Relaxed point defects in Y2BeOs3Si4 (P-4m2)

Each is one defect in a periodic cell, named by the atoms that it adds and removes. Nearby atoms may have rearranged, and its site needn't be the most stable one. Unless it was free, the lattice is the bulk crystal's, which may come from another functional.

One Y vacancy (Be8Os24Si32Y15), relaxed in r2SCAN:
79
Lattice="-8.125 -8.125 0 0 8.125 9.8541 -16.2501 16.2501 19.7082" pbc="T T T"
Os -2.017 -2.002 0.013
Si -6.092 -4.095 1.244
Y -4.063 -2.031 2.452
Si -10.145 -4.092 3.69
Si -6.083 -0.009 3.688
Os -12.181 -4.057 4.928
Si -8.125 -2.061 6.131
Si -12.188 -2.031 6.172
Si -4.069 2.031 6.161
Y -10.157 -0.004 7.347
Y -6.093 -0.004 7.347
Y -6.093 4.066 7.347
Y -2.044 4.072 7.416
Si -8.125 2.031 8.53
Si -12.144 2.031 8.643
Si -4.063 6.094 8.638
Be -8.125 0.03 9.799
Os -10.091 2.031 9.843
Os -6.159 2.031 9.843
Be -8.125 4.032 9.799
Os -14.189 2.031 9.869
Be -12.18 4.077 9.858
Be -4.07 4.077 9.858
Os -10.142 6.065 9.867
Os -6.108 6.065 9.867
Be -8.125 8.068 9.86
Be -4.055 8.11 9.858
Si -10.158 4.03 11.098
Si -10.16 8.111 11.08
Si -6.09 8.111 11.08
Si -2.033 8.158 11.098
Y -16.25 2.031 12.309
Y -12.169 2.031 12.315
Y -12.188 6.094 12.306
Y -8.125 6.09 12.349
Si -14.208 4.072 13.542
Si -10.167 8.116 13.542
Os -16.25 4.076 14.757
Os -14.209 6.107 14.775
Os -10.166 6.081 14.775
Os -12.194 8.12 14.782
Os -8.125 8.112 14.757
Os -14.237 10.156 14.829
Os -10.162 10.156 14.755
Os -6.088 10.156 14.755
Si -20.313 6.094 16.026
Si -16.25 6.123 15.985
Si -12.181 10.156 16.016
Si -8.125 10.156 15.966
Si -16.25 10.156 16.078
Y -10.157 12.191 17.201
Y -18.294 8.115 17.27
Y -14.206 8.115 17.27
Y -14.206 12.197 17.27
Si -8.125 14.194 18.439
Si -16.25 10.156 18.522
Si -12.188 14.219 18.492
Os -18.311 10.156 19.723
Be -16.25 12.244 19.714
Os -14.233 14.248 19.721
Be -12.195 16.235 19.712
Si -18.285 12.202 20.934
Si -14.215 12.202 20.934
Si -14.217 16.283 20.952
Y -20.331 10.156 22.169
Y -16.25 14.222 22.203
Si -22.355 12.158 23.398
Si -18.292 12.197 23.396
Si -18.27 16.279 23.398
Si -14.23 16.279 23.398
Os -20.319 12.193 24.636
Os -22.334 14.206 24.629
Os -18.292 14.232 24.629
Os -20.306 16.245 24.636
Os -16.25 16.296 24.632
Os -16.25 20.266 24.632
Os -18.263 18.281 24.683
Si -16.25 22.368 28.293
Si -20.356 18.281 28.351
